Relaxed point defects in Ge5S6 (F-43m)

Each is one defect in a periodic cell, named by the atoms that it adds and removes. Nearby atoms may have rearranged, and its site needn't be the most stable one. Unless it was free, the lattice is the bulk crystal's, which may come from another functional.

One interstitial H atom (Ge25HS30, charge +1), loosely relaxed in r2SCAN:
56
Lattice="0 10.6122 0 -10.6122 5.3061 -5.3061 -5.3061 5.3061 10.6122" pbc="T T T"
Ge -9.123 6.61 -3.992
S -10.563 8.027 -2.722
S -8.014 10.594 -2.69
S -10.63 13.253 -2.662
S -5.286 2.65 -2.644
S -8.02 5.309 -2.599
S -5.363 7.952 -2.649
H -10.958 7.121 -1.82
Ge -3.881 3.885 -1.424
Ge -6.721 6.705 -1.406
Ge -12.04 12.046 -1.421
Ge -9.119 9.294 -1.295
S -2.653 2.635 -0.03
Ge -5.294 5.289 0.013
S -8.021 7.889 -0.004
S -2.647 7.932 0.012
S -13.241 7.964 0.021
S -13.252 13.287 -0.022
S -7.965 13.267 0.034
Ge -10.641 10.66 0.052
Ge -3.885 6.724 1.423
Ge -12.031 9.194 1.443
Ge -1.421 9.165 1.407
Ge -6.724 14.495 1.43
Ge -9.193 12.059 1.453
S -5.274 7.97 2.643
S -2.634 10.584 2.635
S -13.238 15.933 2.633
S -2.655 5.331 2.67
S -10.626 7.969 2.665
S -13.276 10.584 2.662
S -7.968 10.642 2.661
S -10.595 13.284 2.677
S -5.325 13.256 2.651
S -7.945 15.898 2.665
Ge -3.885 9.2 3.886
Ge -6.724 12.035 3.889
Ge -9.18 14.503 3.903
Ge -12.029 17.334 3.878
Ge -14.502 19.771 3.864
S -7.961 7.957 5.327
Ge -5.308 10.607 5.299
S -13.32 13.307 5.319
S -7.952 13.263 5.292
Ge -10.601 15.93 5.303
S -13.268 18.558 5.275
Ge -6.725 9.189 6.721
Ge -3.873 12.011 6.708
Ge -12.026 14.507 6.716
Ge -9.193 17.347 6.729
S -5.277 13.241 7.929
S -7.966 15.934 7.95
S -5.326 7.949 7.95
S -7.948 10.586 7.967
Ge -6.736 6.727 9.166
Ge -5.34 15.871 10.56

One interstitial H atom (Ge25HS30, atomic moments summing to 0.6 μB), relaxed in r2SCAN:
56
Lattice="0 10.6122 0 -10.6122 5.3061 -5.3061 -5.3061 5.3061 10.6122" pbc="T T T"
Ge -10.604 5.314 -5.296
Ge -9.177 6.763 -3.853
H -8.129 7.774 -2.818
S -7.998 5.235 -2.66
S -10.685 7.957 -2.66
S -7.997 10.554 -2.704
S -5.276 2.642 -2.634
S -10.641 13.271 -2.636
Ge -6.76 6.672 -1.457
Ge -3.881 3.891 -1.411
Ge -9.24 9.175 -1.441
Ge -12.044 12.037 -1.413
S -8.003 7.909 -0.06
S -2.64 2.659 -0.021
Ge -5.302 5.312 -0.004
S -2.647 7.973 0.028
Ge -10.615 10.62 0
S -7.941 13.254 0.022
Ge -3.893 6.744 1.416
Ge -12.028 9.203 1.422
Ge -1.415 9.204 1.431
Ge -9.189 12.035 1.417
Ge -6.709 14.497 1.415
S -10.626 7.959 2.637
S -5.289 7.975 2.649
S -10.578 13.286 2.639
S -5.322 13.252 2.648
S -2.665 5.343 2.651
S -13.251 10.597 2.665
S -7.967 10.639 2.66
S -2.649 10.595 2.669
S -7.934 15.897 2.651
S -13.259 15.952 2.65
Ge -3.893 9.201 3.894
Ge -6.724 12.034 3.885
Ge -9.179 14.51 3.882
Ge -12.017 17.344 3.88
Ge -14.478 19.816 3.906
S -13.295 13.255 5.237
S -2.671 2.672 5.34
S -7.96 7.95 5.337
S -2.672 7.954 5.288
Ge -5.309 10.619 5.314
S -7.952 13.271 5.279
Ge -10.601 15.921 5.299
S -13.233 18.577 5.287
Ge -6.726 9.193 6.724
Ge -3.894 12.044 6.738
Ge -12.054 14.472 6.661
Ge -9.189 17.33 6.739
S -10.673 13.189 7.879
S -5.326 7.965 7.958
S -7.959 10.589 7.958
S -5.275 13.271 7.994
S -7.952 15.938 7.972
Ge -6.717 6.731 9.194

One interstitial H atom (Ge60HS72, charge -1), relaxed in r2SCAN:
133
Lattice="-10.6122 0 -10.6122 -10.6122 10.6122 0 10.6122 10.6122 -10.6122" pbc="T T T"
Ge -1.379 9.237 -19.823
Ge -6.722 14.507 -19.807
S -2.64 10.598 -18.556
S -5.331 13.266 -18.574
S -0.092 13.272 -18.559
S -7.955 15.9 -18.568
S -10.632 18.581 -18.564
S -7.95 21.114 -18.56
Ge -3.871 9.204 -17.34
Ge -6.721 12.034 -17.338
Ge -9.188 14.506 -17.336
Ge -12.024 17.352 -17.342
S -7.959 7.964 -15.897
S -2.656 7.957 -15.938
Ge -5.301 10.618 -15.92
S 2.621 13.239 -15.939
S -13.257 13.264 -15.897
S -7.958 13.267 -15.941
S -2.649 13.267 -15.891
Ge -10.61 15.929 -15.92
S -7.954 18.575 -15.892
Ge -9.192 6.727 -14.501
Ge -6.722 9.195 -14.501
Ge 3.906 9.213 -14.513
Ge -14.496 12.033 -14.502
Ge -3.884 12.042 -14.499
Ge -12.031 14.506 -14.501
Ge -1.408 14.52 -14.51
Ge -9.182 17.344 -14.5
S -7.964 5.333 -13.268
S -10.585 7.965 -13.267
S -5.334 7.957 -13.27
S 0.033 7.957 -13.257
S -13.259 10.636 -13.272
S -7.956 10.591 -13.265
S -2.658 10.642 -13.259
S 2.658 10.594 -13.265
S -15.886 13.262 -13.266
S -10.639 13.266 -13.269
S -5.276 13.272 -13.256
S -0.026 13.27 -13.267
S -13.263 15.897 -13.266
S -7.953 15.947 -13.262
S -2.646 15.905 -13.26
S -5.326 18.579 -13.267
Ge -6.717 6.714 -12.025
Ge -9.19 9.195 -12.028
Ge 1.429 9.202 -12.035
Ge -12.033 12.033 -12.03
Ge -1.416 12.04 -12.034
Ge -14.506 14.511 -12.025
Ge -3.878 14.513 -12.031
Ge -6.715 17.347 -12.035
S -7.95 2.652 -10.707
Ge -5.334 5.28 -10.591
S -13.26 7.961 -10.588
S -7.96 7.959 -10.638
S -2.653 7.954 -10.586
S 2.657 7.966 -10.638
Ge -10.614 10.615 -10.61
Ge 0 10.616 -10.614
S -13.265 13.267 -10.638
S -7.95 13.272 -10.589
S -2.65 13.271 -10.636
S 2.656 13.265 -10.588
Ge -5.295 15.935 -10.611
S -2.632 18.59 -10.585
Ge -10.518 0.105 -10.517
Ge -6.784 3.825 -9.205
Ge -14.497 6.73 -9.186
Ge -3.9 6.71 -9.203
Ge -12.033 9.194 -9.186
Ge -1.423 9.191 -9.195
Ge -9.188 12.036 -9.196
Ge 1.422 12.034 -9.194
Ge -6.718 14.51 -9.194
Ge -3.865 17.36 -9.2
Ge -9.03 1.57 -9.027
H -8.037 2.549 -8.036
S -5.328 2.621 -7.996
S -13.261 5.337 -7.961
S -7.983 5.28 -7.986
S -2.662 5.325 -7.956
S -5.282 7.949 -7.953
S -15.887 7.967 -7.959
S -10.641 7.961 -7.959
S -0.033 7.956 -7.958
S 5.344 7.962 -7.954
S -13.262 10.591 -7.957
S -7.955 10.639 -7.965
S -2.653 10.584 -7.953
S 2.652 10.637 -7.957
S -10.581 13.269 -7.959
S -5.329 13.27 -7.959
S 0.029 13.265 -7.953
S -7.953 15.901 -7.955
S -2.651 15.953 -7.957
Ge -6.793 1.418 -6.792
Ge -9.206 3.835 -6.776
Ge -12.028 6.723 -6.708
Ge -1.427 6.716 -6.723
Ge -14.506 9.207 -6.707
Ge -3.894 9.187 -6.722
Ge -6.723 12.033 -6.724
Ge -9.189 14.504 -6.722
Ge -5.325 0.042 -5.331
S -2.654 2.655 -5.275
Ge -10.588 5.297 -5.327
Ge -0.005 5.303 -5.301
S -13.265 7.966 -5.325
S -7.956 7.956 -5.275
S -2.658 7.956 -5.328
Ge -5.313 10.61 -5.301
S -7.957 13.268 -5.329
Ge -3.884 1.402 -3.884
Ge -1.42 3.878 -3.878
Ge -9.21 6.731 -3.881
Ge -6.739 9.196 -3.877
S -5.271 2.658 -2.656
S -7.956 5.337 -2.658
S -2.651 5.285 -2.654
S -5.333 7.958 -2.66
S -2.643 0.026 -2.641
S -0.03 2.658 -2.648
S -10.58 7.973 -2.635
S -7.947 10.594 -2.641
Ge -1.391 1.395 -1.383
Ge -3.882 3.885 -1.416
Ge -6.733 6.732 -1.418
Ge -9.212 9.23 -1.38
S -2.652 2.662 -0.024
Ge -5.305 5.315 -0.004
S -7.95 7.965 -0.02
